Tetragonal LaRh2Si2C from first principles

This crystal was modelled from LaRh2Si2N (I4/mmm; itself a constructed crystal) by replacing N by C.

r2SCAN: meta-GGA DFT (our DFT code), gave the structure
HSE06: hybrid DFT (our DFT code), relaxed for itself
PBEsol: plane-wave DFT (our DFT code), relaxed for itself
MACE-MPA-0: machine-learned potential, relaxed for itself

Computing times, on virtual CPUs of a shared AMD EPYC server
Method | k-points | One run
r2SCAN (our DFT code) | 9×9×9 | 39 s on 1 CPU
PBEsol (our DFT code) | 9×9×9 | 28 s on 1 CPU
r2SCAN+SOC (our DFT code) | 9×9×9 | 75 s on 1 CPU
MS0 (VASP) | 9×9×9 | not given
HSE06 (our DFT code) | 7×7×7 | 73 s on 4 CPUs
MACE-MPA-0 | n/a | under 1 s on 1 CPU
PBEsol+DMFT (w2dynamics) | 10×10×10 | not given
One run is the wall time to compute the 6-atom cell from scratch, at fixed geometry with those k-points, plus any analysis of its bands, orbitals and charges, which differs between methods. DMFT's k-points and times are for primitive cells, which can have fewer atoms, and one run covers its bands and all the iterations of its loop.

The formation energy's elemental references include diamond-cubic C. HSE06 tends to make a metal's bands too wide and its moments too large, so a GGA is often nearer to measurement. The density of states is a broadened average over interpolated bands, and can be 20% or more from the value at the Fermi level itself.

The crystal is tetragonal (I4/mmm). Its primitive cell in POSCAR format:
LaRh2Si2C
1.0
0 0 -4.0283
0 -4.0283 0
-6.0069 2.0141 2.0141
C Si Rh La
1 2 2 1
Direct
0.5 0.5 0
0.6488 0.6488 0.2976
0.3512 0.3512 0.7024
0.75 0.25 0.5
0.25 0.75 0.5
0 0 0

At 0 K, r2SCAN finds no imaginary vibration at the zone centre.

Property | Method and value
Formation energy (eV/atom) | r2SCAN gives −0.934, HSE06 gives −0.993, PBEsol gives −0.837, MACE-MPA-0 gives −0.865
Volume per atom (Å³) | r2SCAN gives 16.25, HSE06 gives 16.05, PBEsol gives 15.99, MACE-MPA-0 gives 16.44
Bulk modulus (GPa) | HSE06 gives 175, PBEsol gives 173, MACE-MPA-0 gives 151
Density of states at E_F (states/eV per atom) | r2SCAN gives 0.43, HSE06 gives 0.38, PBEsol gives 0.45
Shear modulus (GPa) | HSE06 gives 72, PBEsol gives 66, MACE-MPA-0 gives 61
Debye temperature from elasticity (K) | HSE06 gives 421, PBEsol gives 402, MACE-MPA-0 gives 389

It has no band gap in r2SCAN. It has none in HSE06 either. Dynamical mean-field theory (PBEsol+DMFT in w2dynamics; U = 4.5 eV and J = 0.67 eV on Rh d; no 4f states) describes the paramagnet at 600 K. Such results depend on U and J. The paramagnet is a Fermi liquid. It has a mass enhancement of 1.0 and no large unscreened d moment.